Relaxed structures from a DFT study of N on O's site in amorphous In-Ga-Zn oxide (In:Ga:Zn = 3:2:1)

They can include metastable forms and reference structures, such as a clean host or a free molecule. Learned potentials proposed many of the starting structures, and made any amorphous part.

A periodic cell (Ga24In36NO101Zn12, charge +1), relaxed in r2SCAN:
174
Lattice="12.9798 0 0 0 12.9798 0 0 0 12.9798" pbc="T T T"
O 2.38 3.314 0.081
O 1.846 6.668 0.116
O 3.668 11.226 0.128
O 4.513 4.999 0.279
Ga 10.001 1.081 0.484
In 8.107 3.343 0.496
In 8.21 7.601 0.535
O 0.497 9.203 0.531
In 10.933 5.101 0.663
O 8.169 1.134 0.759
In 4.654 2.97 0.776
O 4.238 8.588 0.831
O 10.195 2.853 1.137
O 8.908 5.456 1.057
O 11.179 12.815 1.102
Zn 4.086 12.965 1.113
Ga 0.939 3.762 1.16
O 12.006 6.884 1.16
In 9.877 10.845 1.311
Ga 5.728 5.801 1.503
In 0.24 0.401 1.558
Zn 2.846 7.482 1.572
Ga 4.66 10.156 1.658
O 0.827 11.402 1.839
O 9.368 8.718 1.855
O 6.724 4.138 2.007
O 2.44 0.455 2.113
O 0.088 2.379 2.062
O 5.381 11.849 2.081
O 5.435 1.483 2.156
In 7.101 0.151 2.313
O 1.531 4.904 2.534
O 4.27 6.359 2.593
O 6.95 6.811 2.616
In 0.046 9.491 2.608
O 4.006 3.488 2.743
O 8.445 11.577 2.657
O 11.483 4.828 2.814
O 3.205 10.411 2.943
O 11.183 10.493 2.864
In 11.244 2.799 3.048
In 0.019 6.325 2.981
O 1.534 7.894 2.96
O 5.809 9.548 3.146
In 8.21 5.203 3.223
Ga 3.224 5.013 3.316
Ga 1.819 11.848 3.442
In 3.431 1.636 3.512
Ga 10.056 8.178 3.521
Zn 6.166 2.841 3.555
O 0.161 0.07 3.839
O 11.894 8.029 3.832
O 10.503 0.941 3.866
In 5.594 7.638 3.95
O 7.486 1.315 4.135
In 7.601 10.241 4.051
O 9.396 3.604 4.196
O 9.5 6.505 4.246
In 4.644 11.361 4.192
In 11.311 11.983 4.233
O 0.901 10.455 4.377
In 2.461 9.051 4.623
O 3.036 12.757 4.631
Ga 9.13 1.787 4.719
O 1.922 2.477 4.787
Zn 10.902 5.189 4.8
O 9.158 9.168 4.811
O 6.712 4.308 4.876
O 3.846 7.549 4.932
O 6.493 11.817 4.875
Ga 0.406 1.457 4.999
O 4.91 1.876 4.986
O 12.872 5.707 5.106
O 3.237 4.87 5.17
O 12.213 2.874 5.286
Zn 12.623 7.624 5.678
O 6.553 8.446 5.652
In 1.209 4.221 5.753
O 3.917 10.237 5.781
In 6.38 0.556 6.027
Zn 8.406 7.803 6.109
In 5 3.661 6.158
O 1.446 8.02 6.226
O 11.112 11.455 6.203
Zn 2.972 1.047 6.348
In 8.271 4.086 6.398
O 9.337 2.013 6.54
In 3.282 6.573 6.625
O 10.424 4.714 6.726
N 0.91 0.854 6.766
O 7.888 6.097 6.912
O 11.11 7.757 6.867
O 6.643 2.39 6.99
O 4.497 12.973 7.233
In 11.209 2.777 7.317
Ga 5.695 8.69 7.26
Ga 4.245 11.152 7.321
O 7.822 12.491 7.306
O 3.617 2.635 7.409
O 0.54 2.162 7.519
In 12.553 12.269 7.524
O 1.945 5.218 7.552
O 4.965 5.238 7.649
Zn 1.479 9.31 7.609
In 10.646 9.733 7.618
O 8.571 9.224 7.681
Ga 10.858 6.194 7.814
O 3.965 8.173 7.796
O 5.879 10.44 7.878
Ga 9.43 0.19 7.982
O 11.192 0.792 8.135
O 12.76 10.257 8.148
O 2.681 10.742 8.232
Ga 6.651 5.856 8.311
Ga 7.75 10.863 8.271
O 7.859 4.016 8.559
O 6.419 7.702 8.646
O 9.751 11.457 8.748
Ga 7.174 2.301 8.757
O 12.24 5.541 8.813
Zn 4.272 1.052 8.924
In 3.157 4.025 8.889
Zn 0.958 6.33 8.982
Ga 0.939 1.639 9.225
O 9.691 6.633 9.204
O 8.634 1.271 9.304
O 1.504 8.136 9.269
O 0.694 12.77 9.444
O 10.783 3.332 9.452
In 8.165 8.181 9.666
O 10.748 9.004 9.745
Ga 2.164 11.646 9.724
O 5.833 1.695 9.779
O 2.65 1.985 9.758
In 3.522 8.409 9.822
O 7.769 10.246 10.1
In 9.065 4.851 10.16
O 7.183 5.863 10.193
In 12.844 9.463 10.214
O 1.475 4.885 10.294
O 3.664 12.493 10.305
Ga 9.805 2.089 10.446
O 4.135 4.251 10.636
Zn 10.041 10.748 10.626
In 12.41 4.298 10.694
O 0.105 2.139 10.774
Ga 10.696 7.328 10.811
O 1.713 10.336 10.921
O 4.748 9.629 10.962
O 4.244 7.016 11.212
O 12.486 7.638 11.241
O 11.899 11.08 11.216
In 12.329 0.071 11.259
O 10.73 5.492 11.448
O 8.855 3.275 11.482
In 5.804 5.086 11.483
Ga 4.588 11.396 11.473
Zn 6.028 1.226 11.627
O 9.076 7.831 11.594
O 10.504 0.942 11.652
In 2.333 1.651 11.809
O 6.224 12.17 11.838
In 2.804 5.314 11.912
Ga 7.415 10.735 11.873
Ga 5.263 8.245 12.299
O 6.312 3.108 12.373
O 9.148 11.077 12.389
O 1.059 0.075 12.512
O 4.217 1.226 12.576
O 6.782 9.293 12.838
O 12.726 4.323 12.859
O 6.401 6.683 12.913
Ga 0.223 7.49 12.917
In 1.599 10.863 12.948

A periodic cell (Ga24In36NO101Zn12, charge +1), relaxed in HSE06:
174
Lattice="12.9798 0 0 0 12.9798 0 0 0 12.9798" pbc="T T T"
O 2.363 3.329 0.068
O 1.857 6.687 0.09
O 3.662 11.237 0.148
O 4.514 4.99 0.278
Ga 9.997 1.082 0.439
In 8.115 3.355 0.475
In 8.221 7.598 0.497
In 10.941 5.123 0.648
O 0.509 9.217 0.553
O 8.174 1.143 0.745
In 4.675 2.975 0.788
O 4.247 8.607 0.849
O 8.917 5.459 1.038
O 10.194 2.852 1.078
O 12.018 6.887 1.149
O 11.191 12.842 1.068
Zn 4.084 12.975 1.138
Ga 0.925 3.774 1.152
In 9.87 10.842 1.312
Ga 5.73 5.795 1.514
In 0.244 0.402 1.572
Zn 2.845 7.482 1.569
Ga 4.641 10.171 1.687
O 9.374 8.708 1.825
O 0.837 11.419 1.846
O 0.084 2.377 2.041
O 6.737 4.132 2.004
O 2.445 0.465 2.144
O 5.381 11.853 2.111
O 5.447 1.487 2.15
In 7.1 0.165 2.283
O 1.535 4.919 2.513
O 4.262 6.351 2.587
In 0.039 9.512 2.615
O 8.416 11.577 2.615
O 3.993 3.476 2.735
O 6.926 6.782 2.66
O 11.538 4.807 2.768
O 11.189 10.545 2.85
In 11.223 2.789 2.966
In 0.024 6.34 2.964
O 1.523 7.912 2.956
O 3.208 10.426 2.968
In 8.215 5.195 3.207
O 5.802 9.547 3.164
Ga 3.221 5.005 3.306
In 3.427 1.648 3.538
Ga 10.035 8.149 3.498
Ga 1.828 11.863 3.451
Zn 6.187 2.825 3.564
O 11.878 8.048 3.805
O 0.17 0.088 3.857
O 10.537 0.957 3.896
In 5.576 7.643 3.96
In 7.59 10.266 4.01
O 7.502 1.28 4.126
O 9.435 3.588 4.061
O 9.529 6.47 4.197
In 4.639 11.361 4.222
In 11.339 11.995 4.25
O 0.903 10.465 4.366
In 2.444 9.054 4.63
O 3.049 12.764 4.64
Ga 9.132 1.825 4.682
O 1.922 2.478 4.808
Zn 10.925 5.155 4.764
O 9.089 9.131 4.756
O 6.761 4.264 4.902
O 3.822 7.552 4.923
O 6.483 11.79 4.917
Ga 0.4 1.472 5.025
O 4.927 1.886 4.98
O 12.885 5.724 5.072
O 3.232 4.867 5.159
O 12.25 2.914 5.339
In 1.206 4.241 5.728
Zn 12.616 7.637 5.652
O 6.504 8.396 5.683
O 3.888 10.241 5.792
In 6.391 0.546 6.027
Zn 8.365 7.825 6.122
In 5.017 3.634 6.183
O 1.437 8.037 6.23
O 11.159 11.402 6.193
Zn 2.955 1.032 6.371
In 8.282 4.113 6.427
O 9.298 2.153 6.48
In 3.288 6.561 6.608
O 10.442 4.743 6.71
N 0.892 0.849 6.786
O 7.893 6.103 6.934
O 11.128 7.775 6.875
O 6.608 2.342 7.021
O 4.493 12.964 7.24
In 11.185 2.782 7.289
Ga 5.676 8.669 7.287
Ga 4.233 11.148 7.33
O 7.84 12.469 7.322
O 3.619 2.628 7.433
O 0.534 2.104 7.548
O 1.949 5.215 7.538
In 12.554 12.262 7.52
O 4.981 5.237 7.617
Zn 1.479 9.299 7.639
In 10.667 9.727 7.641
O 8.586 9.233 7.678
Ga 10.863 6.209 7.808
O 3.964 8.129 7.82
O 5.863 10.424 7.879
Ga 9.429 0.126 8.044
O 11.151 0.782 8.014
O 12.767 10.266 8.18
Ga 6.643 5.86 8.317
O 2.686 10.735 8.257
Ga 7.724 10.838 8.262
O 7.86 4 8.56
O 6.437 7.704 8.667
Ga 7.18 2.287 8.763
O 9.789 11.428 8.775
Zn 4.281 1.056 8.934
In 3.129 4.015 8.891
O 12.226 5.593 8.851
Zn 0.967 6.33 8.983
O 9.682 6.629 9.194
O 8.652 1.273 9.298
Ga 0.934 1.626 9.256
O 1.518 8.136 9.302
O 10.807 3.325 9.425
O 0.678 12.764 9.459
In 8.187 8.189 9.656
O 10.756 8.994 9.749
Ga 2.154 11.644 9.737
O 5.85 1.674 9.792
O 2.641 1.985 9.785
In 3.529 8.386 9.838
O 7.764 10.243 10.086
In 9.053 4.858 10.151
O 7.165 5.829 10.191
In 12.843 9.476 10.234
O 1.471 4.875 10.29
O 3.651 12.49 10.323
Ga 9.822 2.106 10.428
O 4.127 4.299 10.608
In 12.409 4.3 10.688
Zn 10.057 10.735 10.65
O 0.087 2.134 10.785
Ga 10.708 7.314 10.794
O 1.689 10.36 10.948
O 4.714 9.629 10.98
O 4.257 7.022 11.232
O 11.904 11.084 11.238
In 12.338 0.065 11.297
O 12.477 7.668 11.26
O 10.729 5.486 11.431
O 8.861 3.28 11.458
In 5.789 5.095 11.492
Ga 4.571 11.393 11.487
O 10.502 0.93 11.614
Zn 6.019 1.225 11.639
O 9.08 7.813 11.569
In 2.337 1.657 11.828
O 6.213 12.15 11.848
In 2.797 5.302 11.915
Ga 7.411 10.728 11.86
Ga 5.259 8.249 12.316
O 6.317 3.125 12.376
O 9.139 11.058 12.397
O 1.066 0.093 12.529
O 4.213 1.243 12.599
O 12.718 4.334 12.846
O 6.8 9.268 12.802
O 6.403 6.677 12.937
Ga 0.234 7.513 12.92
In 1.602 10.872 12.965

A periodic cell (Ga24In36NO101Zn12, net moment 1 μB), relaxed in r2SCAN:
174
Lattice="12.9798 0 0 0 12.9798 0 0 0 12.9798" pbc="T T T"
O 2.383 3.312 0.055
O 1.881 6.756 0.084
O 3.64 11.221 0.154
O 4.511 5.004 0.312
Ga 10.022 1.081 0.532
In 8.106 3.331 0.542
In 8.238 7.586 0.537
O 0.451 9.235 0.544
In 10.954 5.073 0.699
O 8.178 1.121 0.765
In 4.589 2.961 0.779
O 4.27 8.581 0.852
Zn 4.056 0.013 1.11
Ga 0.941 3.755 1.133
O 8.934 5.46 1.094
O 10.184 2.853 1.209
O 12.057 6.834 1.211
O 11.152 12.786 1.167
In 9.876 10.842 1.331
In 0.228 0.418 1.514
Ga 5.738 5.793 1.538
Zn 2.859 7.483 1.596
Ga 4.638 10.17 1.669
O 0.81 11.423 1.836
O 9.401 8.694 1.86
O 0.057 2.391 2.001
O 6.752 4.152 2.047
O 2.421 0.491 2.102
O 5.365 11.87 2.069
O 5.427 1.498 2.154
In 7.097 0.164 2.334
O 1.567 4.942 2.446
O 4.279 6.36 2.621
O 6.965 6.816 2.644
In 0.044 9.482 2.628
O 8.409 11.554 2.652
O 4.016 3.506 2.777
O 11.477 4.798 2.886
O 3.191 10.43 2.941
O 11.167 10.45 2.898
O 1.54 7.894 2.978
In 11.284 2.75 3.127
In 0.049 6.273 3.06
In 8.242 5.217 3.248
O 5.806 9.575 3.158
Ga 3.199 5.024 3.341
Ga 1.784 11.893 3.438
In 3.36 1.679 3.54
Ga 10.091 8.182 3.539
Zn 6.13 2.86 3.561
O 0.131 0.107 3.794
O 10.357 0.883 3.759
O 11.925 7.988 3.876
In 5.607 7.662 3.953
In 7.595 10.25 4.089
O 7.456 1.348 4.165
In 4.638 11.401 4.175
In 11.303 12.013 4.199
O 9.341 3.626 4.329
O 9.525 6.511 4.293
O 0.885 10.488 4.37
In 2.453 9.105 4.619
O 3.039 12.781 4.597
O 1.803 2.559 4.698
Ga 9.126 1.773 4.759
O 9.17 9.174 4.814
O 6.665 4.325 4.897
Zn 10.949 5.168 4.859
O 3.863 7.636 4.927
O 6.484 11.839 4.889
O 4.851 1.873 5.034
Ga 0.411 1.427 5.073
O 12.012 2.636 5.237
O 3.253 4.954 5.187
O 12.964 5.592 5.203
Zn 12.667 7.528 5.728
O 6.581 8.471 5.661
O 3.89 10.314 5.778
In 6.381 0.59 6.034
In 4.977 3.722 6.145
In 1.386 4.125 6.078
Zn 8.439 7.787 6.088
O 1.466 8.07 6.233
O 11.099 11.471 6.177
Zn 3.039 1.063 6.381
In 8.275 4.111 6.391
N 1.1 0.5 6.604
O 9.351 1.934 6.594
In 3.306 6.674 6.614
O 10.44 4.734 6.774
O 7.881 6.112 6.918
O 11.116 7.761 6.865
O 6.583 2.416 7.03
O 3.278 2.917 7.151
O 4.51 0.034 7.308
Ga 5.79 8.714 7.306
Ga 4.264 11.166 7.331
O 7.825 12.554 7.308
In 11.256 2.813 7.351
In 12.585 12.242 7.477
Zn 1.492 9.335 7.635
In 10.651 9.754 7.587
O 0.387 2.941 7.691
O 5.009 5.225 7.718
O 2.054 5.437 7.687
O 8.573 9.266 7.666
Ga 10.857 6.223 7.85
O 4.046 8.223 7.807
Ga 9.477 0.266 7.928
O 5.915 10.483 7.881
O 12.759 10.248 8.145
O 11.286 0.802 8.155
O 2.735 10.724 8.282
Ga 7.795 10.931 8.265
Ga 6.685 5.861 8.354
O 7.92 4.007 8.55
O 6.483 7.719 8.699
O 9.754 11.504 8.698
Ga 7.211 2.304 8.766
In 3.215 4.088 8.9
Ga 0.986 1.775 8.951
O 12.205 5.727 8.966
Zn 4.35 0.901 9.084
Zn 0.981 6.394 9.072
O 9.658 6.642 9.217
O 8.673 1.271 9.322
O 1.533 8.207 9.318
O 0.76 12.872 9.338
O 10.764 3.363 9.517
O 2.723 1.978 9.599
In 8.241 8.256 9.668
O 10.718 9.023 9.738
Ga 2.15 11.689 9.709
O 5.882 1.704 9.822
In 3.561 8.42 9.823
O 7.806 10.312 10.103
In 9.081 4.85 10.192
O 7.175 5.802 10.22
In 12.821 9.502 10.223
O 1.493 4.919 10.337
O 3.667 12.473 10.352
Ga 9.797 2.105 10.5
Zn 10.037 10.818 10.598
O 0.24 2.172 10.65
O 4.13 4.205 10.691
In 12.431 4.296 10.671
Ga 10.714 7.311 10.811
O 1.666 10.416 10.928
O 4.759 9.628 10.995
In 12.39 0.175 11.103
O 11.89 11.191 11.109
O 4.282 7.008 11.207
O 12.469 7.704 11.285
O 8.811 3.275 11.519
In 5.808 5.055 11.519
O 10.728 5.499 11.485
Ga 4.584 11.381 11.525
O 9.095 7.838 11.602
O 10.592 1.02 11.706
Zn 6.043 1.233 11.687
In 2.308 1.71 11.679
In 2.812 5.338 11.937
Ga 7.432 10.745 11.889
O 6.219 12.168 11.87
Ga 5.289 8.228 12.317
O 6.295 3.095 12.438
O 9.164 11.091 12.399
O 1.047 0.12 12.47
O 4.172 1.231 12.541
O 12.725 4.313 12.837
O 6.815 9.276 12.823
O 6.418 6.665 12.943
In 1.557 10.904 12.945
Ga 0.221 7.508 12.952

A periodic cell (Ga24In36NO101Zn12, net moment 1 μB), relaxed in HSE06:
174
Lattice="12.9798 0 0 0 12.9798 0 0 0 12.9798" pbc="T T T"
O 2.371 3.325 0.056
O 1.884 6.764 0.072
O 3.633 11.231 0.161
O 4.516 5 0.32
Ga 10.027 1.095 0.516
In 8.11 3.335 0.535
In 8.252 7.586 0.499
O 0.461 9.249 0.553
In 10.958 5.081 0.702
O 8.184 1.132 0.757
In 4.596 2.967 0.786
O 4.275 8.599 0.865
Zn 4.05 0.02 1.123
Ga 0.929 3.757 1.139
O 8.943 5.468 1.09
O 11.151 12.801 1.149
O 10.178 2.857 1.207
O 12.073 6.827 1.202
In 9.868 10.853 1.326
In 0.221 0.42 1.519
Ga 5.742 5.787 1.558
Zn 2.859 7.481 1.597
Ga 4.624 10.182 1.687
O 9.402 8.688 1.832
O 0.815 11.437 1.828
O 0.05 2.385 1.999
O 2.42 0.503 2.119
O 5.432 1.502 2.144
O 6.77 4.146 2.053
O 5.362 11.873 2.088
In 7.092 0.178 2.305
O 1.564 4.945 2.447
O 4.268 6.352 2.622
In 0.033 9.495 2.624
O 8.379 11.558 2.609
O 6.94 6.785 2.698
O 4.008 3.497 2.776
O 11.504 4.79 2.871
O 11.166 10.483 2.88
O 1.524 7.908 2.973
O 3.191 10.442 2.953
In 11.277 2.749 3.116
In 0.051 6.281 3.051
In 8.251 5.212 3.239
O 5.798 9.572 3.173
Ga 3.196 5.015 3.345
Ga 1.789 11.904 3.43
Ga 10.07 8.162 3.517
In 3.358 1.683 3.552
Zn 6.141 2.847 3.57
O 0.135 0.111 3.794
O 10.37 0.876 3.78
O 11.909 7.997 3.853
In 5.588 7.666 3.968
In 7.584 10.273 4.043
O 7.462 1.318 4.157
In 4.63 11.4 4.193
In 11.326 12.013 4.208
O 9.352 3.619 4.288
O 9.541 6.49 4.266
O 0.881 10.494 4.345
In 2.435 9.118 4.615
O 3.048 12.784 4.59
Ga 9.124 1.78 4.744
O 1.809 2.559 4.719
Zn 10.966 5.154 4.845
O 9.108 9.148 4.761
O 6.687 4.28 4.929
O 3.829 7.643 4.908
O 6.471 11.814 4.915
O 4.855 1.871 5.032
Ga 0.407 1.436 5.069
O 12.007 2.636 5.223
O 3.258 4.955 5.192
O 0.006 5.597 5.194
Zn 12.664 7.532 5.708
O 6.537 8.408 5.694
O 3.861 10.32 5.782
In 6.382 0.581 6.029
In 1.404 4.126 6.089
Zn 8.405 7.787 6.083
In 4.993 3.705 6.163
O 1.46 8.092 6.238
O 11.139 11.429 6.165
Zn 3.041 1.054 6.381
In 8.295 4.104 6.398
N 1.088 0.474 6.581
O 9.327 1.987 6.575
In 3.27 6.696 6.592
O 10.463 4.737 6.77
O 7.897 6.092 6.926
O 11.136 7.768 6.878
O 6.555 2.375 7.053
O 3.286 2.915 7.161
O 4.505 0.017 7.313
In 11.257 2.812 7.33
Ga 5.794 8.683 7.342
Ga 4.264 11.152 7.337
O 7.831 12.552 7.301
In 12.578 12.244 7.478
In 10.665 9.752 7.594
O 0.386 2.927 7.674
O 5.036 5.185 7.737
O 2.077 5.437 7.693
Zn 1.486 9.334 7.667
O 8.588 9.27 7.651
Ga 10.868 6.224 7.85
O 4.059 8.174 7.833
Ga 9.466 0.262 7.936
O 5.915 10.462 7.877
O 11.263 0.802 8.086
O 12.76 10.263 8.17
Ga 7.798 10.924 8.247
O 2.744 10.718 8.302
Ga 6.703 5.838 8.364
O 7.935 3.987 8.543
O 6.522 7.698 8.718
O 9.754 11.501 8.682
Ga 7.211 2.296 8.768
In 3.257 4.099 8.891
Ga 0.993 1.806 8.969
O 12.203 5.756 8.991
Zn 4.353 0.896 9.09
Zn 0.994 6.387 9.088
O 9.66 6.631 9.213
O 8.682 1.274 9.323
O 1.545 8.208 9.346
O 0.76 12.899 9.328
O 10.778 3.363 9.514
O 2.726 1.996 9.618
In 8.278 8.271 9.648
O 10.712 9.023 9.73
Ga 2.14 11.701 9.706
O 5.889 1.695 9.829
In 3.565 8.396 9.836
O 7.812 10.314 10.086
In 9.085 4.846 10.189
O 7.172 5.747 10.227
In 12.806 9.524 10.236
O 1.486 4.922 10.356
O 3.657 12.472 10.358
Ga 9.804 2.116 10.495
Zn 10.029 10.831 10.591
O 0.239 2.181 10.656
O 4.128 4.239 10.691
In 12.43 4.304 10.68
Ga 10.724 7.299 10.799
O 1.625 10.459 10.939
O 4.724 9.627 11.006
In 12.405 0.187 11.115
O 11.876 11.221 11.083
O 4.292 7.014 11.227
O 12.455 7.744 11.301
O 8.823 3.28 11.519
In 5.803 5.063 11.538
O 10.733 5.498 11.482
Ga 4.57 11.379 11.528
O 9.099 7.824 11.576
O 10.604 1.031 11.694
Zn 6.028 1.24 11.691
In 2.305 1.728 11.69
In 2.809 5.332 11.947
Ga 7.428 10.739 11.873
O 6.209 12.151 11.87
Ga 5.286 8.232 12.331
O 6.298 3.107 12.449
O 9.155 11.076 12.4
O 1.045 0.144 12.478
O 4.162 1.25 12.555
O 12.709 4.301 12.843
O 6.827 9.257 12.786
O 6.422 6.663 12.973
Ga 0.228 7.526 12.954
In 1.561 10.915 12.952

A periodic cell (Ga24In36NO101Zn12, charge -1), relaxed in r2SCAN:
174
Lattice="12.9798 0 0 0 12.9798 0 0 0 12.9798" pbc="T T T"
O 2.364 3.306 0.003
O 1.881 6.771 0.079
O 3.62 11.227 0.177
O 4.496 5.001 0.3
Ga 10.046 1.093 0.536
In 8.09 3.313 0.54
In 8.268 7.566 0.503
O 0.448 9.244 0.588
In 4.536 2.949 0.748
In 10.959 5.034 0.676
O 8.198 1.116 0.756
O 4.282 8.584 0.859
Zn 4.038 0.038 1.118
Ga 0.94 3.753 1.102
O 8.94 5.452 1.085
O 10.189 2.856 1.225
O 12.062 6.796 1.201
O 11.16 12.796 1.193
In 9.887 10.851 1.338
In 0.243 0.434 1.522
Ga 5.738 5.783 1.528
Zn 2.863 7.481 1.596
Ga 4.607 10.18 1.683
O 9.418 8.691 1.837
O 0.8 11.445 1.875
O 0.065 2.398 1.996
O 6.75 4.15 2.041
O 2.416 0.503 2.132
O 5.443 1.505 2.096
O 5.341 11.879 2.086
In 7.091 0.165 2.306
O 1.566 4.944 2.414
O 4.28 6.35 2.615
O 6.965 6.808 2.64
O 8.385 11.545 2.628
In 0.046 9.491 2.659
O 3.987 3.491 2.752
O 11.483 4.786 2.886
O 11.166 10.469 2.918
O 1.546 7.888 2.986
O 3.176 10.431 2.963
In 0.047 6.267 3.053
In 11.324 2.741 3.164
In 8.243 5.207 3.241
O 5.795 9.577 3.16
Ga 3.19 5.017 3.332
Zn 6.119 2.843 3.541
Ga 10.088 8.18 3.521
Ga 1.767 11.911 3.488
In 3.307 1.705 3.588
O 10.37 0.884 3.771
O 0.165 0.133 3.907
In 5.618 7.658 3.949
O 11.922 7.992 3.862
O 7.469 1.333 4.149
In 7.587 10.251 4.081
In 4.63 11.411 4.186
In 11.334 12.029 4.223
O 9.348 3.629 4.328
O 9.526 6.511 4.273
O 0.883 10.483 4.398
In 2.46 9.093 4.632
O 3.045 12.791 4.625
O 1.756 2.585 4.713
Ga 9.13 1.777 4.759
O 9.167 9.175 4.792
O 6.673 4.311 4.886
Zn 10.946 5.175 4.855
O 3.882 7.634 4.932
O 6.48 11.825 4.906
O 4.882 1.882 4.99
O 3.241 4.952 5.174
O 12.951 5.617 5.19
Ga 0.434 1.422 5.251
O 12.011 2.634 5.278
Zn 12.669 7.545 5.723
O 6.592 8.474 5.66
O 3.879 10.322 5.788
In 6.389 0.588 6.024
In 4.973 3.708 6.14
In 1.349 4.16 6.1
Zn 8.457 7.793 6.08
O 1.471 8.065 6.231
O 11.129 11.474 6.197
Zn 2.999 0.973 6.433
In 8.28 4.109 6.383
O 9.348 1.959 6.594
In 3.394 6.649 6.629
O 10.446 4.756 6.773
O 11.093 7.773 6.833
N 1.078 0.697 6.891
O 7.891 6.114 6.895
O 6.568 2.401 7.032
O 3.273 2.914 7.126
O 4.533 0.012 7.305
Ga 5.828 8.712 7.321
O 7.858 12.559 7.293
In 11.274 2.834 7.365
Ga 4.281 11.145 7.35
In 12.657 12.226 7.472
Zn 1.508 9.314 7.641
In 10.668 9.766 7.587
O 5.032 5.258 7.66
O 2.08 5.485 7.689
O 8.588 9.285 7.653
O 0.327 3.279 7.835
Ga 10.835 6.246 7.838
O 4.085 8.223 7.821
Ga 9.503 0.273 7.932
O 5.944 10.484 7.883
O 12.771 10.218 8.143
O 11.3 0.805 8.152
Ga 6.702 5.863 8.341
O 2.787 10.656 8.337
Ga 7.819 10.945 8.263
O 7.911 4.003 8.536
Ga 0.983 1.68 8.637
O 6.53 7.72 8.705
O 9.767 11.51 8.716
Ga 7.209 2.297 8.762
In 3.115 4.04 8.899
Zn 0.974 6.396 9.05
Zn 4.34 0.896 9.077
O 12.135 5.902 9.077
O 9.608 6.628 9.189
O 8.672 1.266 9.324
O 1.536 8.204 9.326
O 0.756 12.75 9.402
O 2.685 1.929 9.506
O 10.726 3.375 9.509
In 8.284 8.28 9.671
O 10.718 9.007 9.716
Ga 2.167 11.642 9.744
O 5.883 1.681 9.817
In 3.554 8.451 9.831
O 7.816 10.327 10.105
In 9.065 4.845 10.198
O 7.151 5.769 10.215
In 12.827 9.506 10.228
O 1.482 4.926 10.324
O 3.689 12.448 10.349
O 0.251 2.127 10.493
Ga 9.791 2.1 10.505
In 12.446 4.231 10.599
Zn 10.056 10.811 10.611
O 4.1 4.2 10.661
Ga 10.764 7.249 10.75
In 12.401 0.176 11.047
O 4.775 9.63 11.014
O 1.701 10.359 10.972
O 4.277 7.015 11.204
O 11.898 11.172 11.157
O 12.466 7.74 11.316
O 8.793 3.262 11.522
In 5.782 5.036 11.505
O 10.733 5.461 11.47
In 2.246 1.722 11.578
O 9.14 7.8 11.58
Ga 4.579 11.378 11.555
O 10.613 1.029 11.707
Zn 6.001 1.226 11.685
In 2.801 5.355 11.917
Ga 7.437 10.744 11.894
O 6.216 12.162 11.911
Ga 5.301 8.22 12.32
O 6.269 3.083 12.434
O 9.169 11.09 12.405
O 1.025 0.132 12.475
O 4.113 1.224 12.506
O 12.718 4.261 12.793
O 6.848 9.247 12.8
O 6.422 6.649 12.937
Ga 0.217 7.523 12.968
In 1.524 10.926 12.962
